Relaxed structures: Pnma Ca2GeO4(100) on P63mc BeO(10-10)

2 cells of Ca2GeO4(100) on 6 of BeO(10-10), with [001] along [1-210]; the film is strained by +2.7% and −3.2% in the plane and +0.3% along its normal. The learned potential PET-MAD placed the film on the substrate, for up to three pairs of terminations. DFT then relaxed up to 6 Å on each side of the interface, with the rest of the substrate held and the rest of the film rigid, and the same atoms of each slab alone.

The interface (84 Be, 32 Ca, 16 Ge and 148 O atoms), relaxed in r2SCAN+rVV10:
280
Lattice="5.3774 0 0 0 13.0987 0 0 0 51.2" pbc="T T F"
O 2.688 2.743 6.579
O 5.376 2.743 6.579
O 2.688 7.109 6.579
O 5.376 7.109 6.579
O 2.688 11.475 6.579
O 5.376 11.475 6.579
Be 2.687 4.226 6.802
Be 5.376 4.226 6.802
Be 2.687 8.592 6.802
Be 5.376 8.592 6.802
Be 2.687 12.959 6.802
Be 5.376 12.959 6.802
Be 1.344 2.197 7.213
Be 4.032 2.197 7.213
Be 1.344 6.563 7.213
Be 4.032 6.563 7.213
Be 1.344 10.929 7.213
Be 4.032 10.929 7.213
O 1.342 0.538 7.279
O 4.031 0.538 7.279
O 1.342 4.905 7.279
O 4.031 4.905 7.279
O 1.342 9.271 7.279
O 4.031 9.271 7.279
O 1.343 2.722 8.872
O 4.032 2.722 8.872
Be 1.344 4.351 8.903
Be 4.033 4.351 8.903
O 1.343 7.088 8.872
O 4.032 7.088 8.872
Be 1.344 8.717 8.903
Be 4.033 8.717 8.903
O 1.343 11.454 8.872
O 4.032 11.454 8.872
Be 1.344 13.084 8.903
Be 4.033 13.084 8.903
O 0 0.537 9.63
O 2.689 0.537 9.63
Be 0 2.193 9.623
Be 2.688 2.193 9.623
O 0 4.903 9.63
O 2.689 4.903 9.63
Be 0 6.559 9.623
Be 2.688 6.559 9.623
O 0 9.27 9.63
O 2.689 9.27 9.63
Be 0 10.925 9.623
Be 2.688 10.925 9.623
Be 0 0 11.185
Be 2.689 0 11.185
O 0 2.716 11.185
O 2.689 2.716 11.185
Be 0 4.366 11.185
Be 2.689 4.366 11.185
O 0 7.082 11.185
O 2.689 7.082 11.185
Be 0 8.732 11.185
Be 2.689 8.732 11.185
O 0 11.448 11.185
O 2.689 11.448 11.185
O 1.344 0.533 11.961
O 4.033 0.533 11.961
Be 1.344 2.183 11.961
Be 4.033 2.183 11.961
O 1.344 4.899 11.961
O 4.033 4.899 11.961
Be 1.344 6.549 11.961
Be 4.033 6.549 11.961
O 1.344 9.265 11.961
O 4.033 9.265 11.961
Be 1.344 10.915 11.961
Be 4.033 10.915 11.961
Be 1.344 0 13.513
Be 4.033 0 13.513
O 1.344 2.716 13.513
O 4.033 2.716 13.513
Be 1.344 4.366 13.513
Be 4.033 4.366 13.513
O 1.344 7.082 13.513
O 4.033 7.082 13.513
Be 1.344 8.732 13.513
Be 4.033 8.732 13.513
O 1.344 11.448 13.513
O 4.033 11.448 13.513
O 0 0.533 14.289
O 2.689 0.533 14.289
Be 0 2.183 14.289
Be 2.689 2.183 14.289
O 0 4.899 14.289
O 2.689 4.899 14.289
Be 0 6.549 14.289
Be 2.689 6.549 14.289
O 0 9.265 14.289
O 2.689 9.265 14.289
Be 0 10.915 14.289
Be 2.689 10.915 14.289
Be 0 0 15.842
Be 2.689 0 15.842
O 0 2.716 15.842
O 2.689 2.716 15.842
Be 0 4.366 15.842
Be 2.689 4.366 15.842
O 0 7.082 15.842
O 2.689 7.082 15.842
Be 0 8.732 15.842
Be 2.689 8.732 15.842
O 0 11.448 15.842
O 2.689 11.448 15.842
O 1.344 0.533 16.618
O 4.033 0.533 16.618
Be 1.344 2.183 16.618
Be 4.033 2.183 16.618
O 1.344 4.899 16.618
O 4.033 4.899 16.618
Be 1.344 6.549 16.618
Be 4.033 6.549 16.618
O 1.344 9.265 16.618
O 4.033 9.265 16.618
Be 1.344 10.915 16.618
Be 4.033 10.915 16.618
O 1.347 7.082 18.146
O 4.029 7.083 18.148
Be 1.335 0.004 18.178
Be 4.045 0.009 18.185
O 1.338 2.71 18.212
O 4.034 2.715 18.202
Be 1.336 4.352 18.183
Be 4.038 4.36 18.188
Be 1.342 8.766 18.163
Be 4.035 8.766 18.171
O 1.34 11.455 18.195
O 4.031 11.462 18.188
Be 2.689 6.529 18.84
Be 5.375 6.528 18.827
O 2.684 0.543 18.93
O 0.005 4.898 18.945
O 2.68 4.898 18.937
O 0.005 9.28 18.901
O 2.683 9.272 18.9
O 0.011 0.534 18.97
Be 2.703 2.184 18.975
Be 5.355 2.17 18.991
Be 2.703 10.905 18.957
Be 5.354 10.911 18.968
O 0.008 7.101 20.398
O 2.68 7.085 20.463
Be 2.697 8.768 20.521
Be 5.373 8.771 20.53
Be 2.705 13.086 20.455
O 2.684 2.729 20.604
Be 2.692 4.368 20.587
O 2.671 11.443 20.571
O 5.37 11.425 20.604
Be 0 13.063 20.6
O 5.361 2.724 20.652
Be 5.366 4.363 20.681
Be 1.314 6.42 20.787
Be 4.065 6.463 20.837
Be 1.335 10.739 21.015
Be 1.34 2.068 21.079
O 4.032 9.227 21.127
O 4.022 0.499 21.192
O 4.013 5.014 21.208
O 1.352 9.249 21.192
O 1.379 0.548 21.302
O 1.356 5.002 21.283
Be 4.012 2.064 21.493
Be 4.02 10.724 21.461
O 3.8 10.967 23.11
Ca 2.865 13.039 23.076
O 3.82 2.048 23.163
Ca 2.648 6.21 23.151
O 3.775 8.021 23.666
O 3.909 4.754 23.984
Ge 3.138 9.584 24.111
Ge 3.169 3.235 24.337
O 1.426 9.689 24.371
O 1.444 3.156 24.464
O 1.649 12.957 24.868
O 1.522 6.366 24.979
Ca 0.184 1.516 25.336
Ca 0.042 8.05 25.303
Ca 0.175 11.261 25.333
Ca 0.087 4.71 25.574
O 3.928 9.799 25.717
O 3.946 2.915 25.91
O 4.176 12.943 26.317
Ge 2.399 6.439 26.537
O 4.141 6.449 26.539
Ge 2.436 12.952 26.485
O 1.617 1.228 27.234
O 1.618 11.584 27.235
O 1.647 5.049 27.341
O 1.59 7.832 27.256
Ca 2.814 9.687 27.811
Ca 2.779 3.129 27.893
Ca 0.075 6.432 28.529
Ca 0.075 12.981 28.529
O 4.302 1.79 29.191
O 4.3 4.526 29.193
O 4.302 8.339 29.191
O 4.3 11.075 29.193
O 1.49 3.158 29.988
Ge 5.115 3.158 29.97
O 1.49 9.707 29.988
Ge 5.115 9.707 29.97
O 1.227 6.432 30.516
O 1.227 12.982 30.516
Ca 2.789 1.52 31.05
Ca 2.79 4.794 31.053
Ca 2.789 8.069 31.05
Ca 2.79 11.344 31.053
O 4.351 3.157 31.587
O 4.351 9.706 31.587
Ge 0.463 6.432 32.133
O 4.088 6.432 32.115
Ge 0.463 12.982 32.133
O 4.088 12.982 32.115
O 1.277 1.251 32.912
O 1.277 5.063 32.91
O 1.277 7.8 32.912
O 1.277 11.613 32.91
Ca 0.126 3.157 33.574
Ca 0.126 9.706 33.574
Ca 2.814 6.432 34.223
Ca 2.814 12.981 34.223
O 3.965 1.788 34.888
O 3.967 4.526 34.885
O 3.965 8.338 34.888
O 3.967 11.075 34.885
O 1.4 3.158 35.682
Ge 3.152 3.158 35.664
O 1.4 9.708 35.682
Ge 3.152 9.707 35.664
O 1.662 6.432 36.21
O 1.662 12.982 36.21
Ca 0.101 1.521 36.746
Ca 0.1 4.796 36.745
Ca 0.101 8.07 36.746
Ca 0.1 11.345 36.745
O 3.916 3.159 37.281
O 3.916 9.708 37.281
Ge 2.426 6.433 37.827
O 4.179 6.433 37.809
Ge 2.426 12.982 37.827
O 4.179 12.982 37.809
O 1.612 1.251 38.605
O 1.613 5.065 38.605
O 1.612 7.8 38.605
O 1.613 11.614 38.605
Ca 2.764 3.158 39.268
Ca 2.764 9.707 39.268
Ca 0.103 6.431 39.931
Ca 0.103 12.98 39.931
O 4.311 1.781 40.546
O 4.31 4.531 40.548
O 4.311 8.33 40.546
O 4.31 11.08 40.548
Ge 5.121 3.155 41.292
Ge 5.121 9.705 41.292
O 1.484 3.156 41.374
O 1.484 9.706 41.374
O 1.305 6.428 41.888
O 1.305 12.978 41.888
Ca 2.822 1.481 42.426
Ca 2.822 4.828 42.432
Ca 2.822 8.03 42.426
Ca 2.822 11.377 42.432
O 4.324 3.155 42.916
O 4.324 9.704 42.916
O 4.182 6.431 43.365
O 4.182 12.981 43.365
Ge 0.53 6.431 43.507
Ge 0.53 12.981 43.507
O 1.232 1.337 44.225
O 1.232 4.977 44.229
O 1.232 7.887 44.225
O 1.232 11.526 44.229
Ca 0.188 3.157 44.66
Ca 0.188 9.707 44.66

The strained slab of Pnma Ca2GeO4(100) alone (32 Ca, 16 Ge and 64 O atoms), relaxed in r2SCAN+rVV10:
112
Lattice="5.3774 0 0 0 13.0987 0 0 0 34.56" pbc="T T F"
Ca 2.865 6.438 6.527
Ca 2.865 12.987 6.527
O 3.899 1.712 6.951
O 3.899 4.615 6.952
O 3.899 8.261 6.951
O 3.899 11.164 6.952
Ge 3.197 3.163 7.677
Ge 3.197 9.713 7.677
O 1.469 3.163 7.814
O 1.469 9.713 7.814
O 1.613 6.438 8.256
O 1.613 12.987 8.256
Ca 0.114 1.562 8.747
Ca 0.114 4.764 8.749
Ca 0.114 8.111 8.747
Ca 0.114 11.313 8.749
O 3.975 3.163 9.293
O 3.975 9.712 9.293
O 4.152 6.438 9.795
O 4.152 12.987 9.795
Ge 2.41 6.438 9.88
Ge 2.41 12.987 9.88
O 1.602 1.266 10.625
O 1.602 5.061 10.626
O 1.602 7.816 10.625
O 1.602 11.61 10.626
Ca 2.771 3.164 11.251
Ca 2.771 9.713 11.251
Ca 0.056 6.439 11.91
Ca 0.056 12.988 11.91
O 4.283 1.797 12.572
O 4.28 4.533 12.574
O 4.283 8.346 12.572
O 4.28 11.082 12.574
O 1.47 3.165 13.369
Ge 5.096 3.165 13.351
O 1.47 9.715 13.369
Ge 5.096 9.714 13.351
O 1.208 6.439 13.897
O 1.208 12.989 13.897
Ca 2.769 1.527 14.431
Ca 2.771 4.801 14.434
Ca 2.769 8.077 14.431
Ca 2.771 11.351 14.434
O 4.332 3.164 14.968
O 4.332 9.713 14.968
Ge 0.444 6.439 15.514
O 4.069 6.44 15.496
Ge 0.444 12.989 15.514
O 4.069 12.989 15.496
O 1.258 1.258 16.293
O 1.258 5.071 16.291
O 1.258 7.807 16.293
O 1.258 11.62 16.291
Ca 0.106 3.164 16.955
Ca 0.106 9.714 16.955
Ca 2.795 6.439 17.604
Ca 2.795 12.988 17.604
O 3.946 1.795 18.269
O 3.948 4.533 18.266
O 3.946 8.345 18.269
O 3.948 11.082 18.266
Ge 3.133 3.165 19.045
Ge 3.133 9.715 19.045
O 1.381 3.166 19.063
O 1.381 9.715 19.063
O 1.643 6.439 19.591
O 1.643 12.989 19.591
Ca 0.082 1.528 20.127
Ca 0.081 4.803 20.126
Ca 0.082 8.077 20.127
Ca 0.081 11.352 20.126
O 3.896 3.166 20.662
O 3.896 9.716 20.662
Ge 2.407 6.44 21.208
O 4.159 6.44 21.19
Ge 2.407 12.989 21.208
O 4.159 12.989 21.19
O 1.593 1.258 21.986
O 1.593 5.072 21.986
O 1.593 7.807 21.986
O 1.593 11.621 21.986
Ca 2.744 3.165 22.649
Ca 2.744 9.714 22.649
Ca 0.084 6.438 23.311
Ca 0.084 12.987 23.311
O 4.292 1.788 23.927
O 4.291 4.538 23.929
O 4.292 8.337 23.927
O 4.291 11.087 23.929
Ge 5.101 3.163 24.673
Ge 5.101 9.712 24.673
O 1.465 3.164 24.755
O 1.465 9.713 24.755
O 1.285 6.436 25.269
O 1.285 12.985 25.269
Ca 2.803 1.488 25.807
Ca 2.803 4.835 25.813
Ca 2.803 8.037 25.807
Ca 2.803 11.384 25.813
O 4.305 3.162 26.297
O 4.305 9.711 26.297
O 4.163 6.438 26.746
O 4.163 12.988 26.746
Ge 0.511 6.438 26.888
Ge 0.511 12.988 26.888
O 1.213 1.345 27.606
O 1.213 4.984 27.61
O 1.213 7.894 27.606
O 1.213 11.534 27.61
Ca 0.169 3.164 28.041
Ca 0.169 9.714 28.041
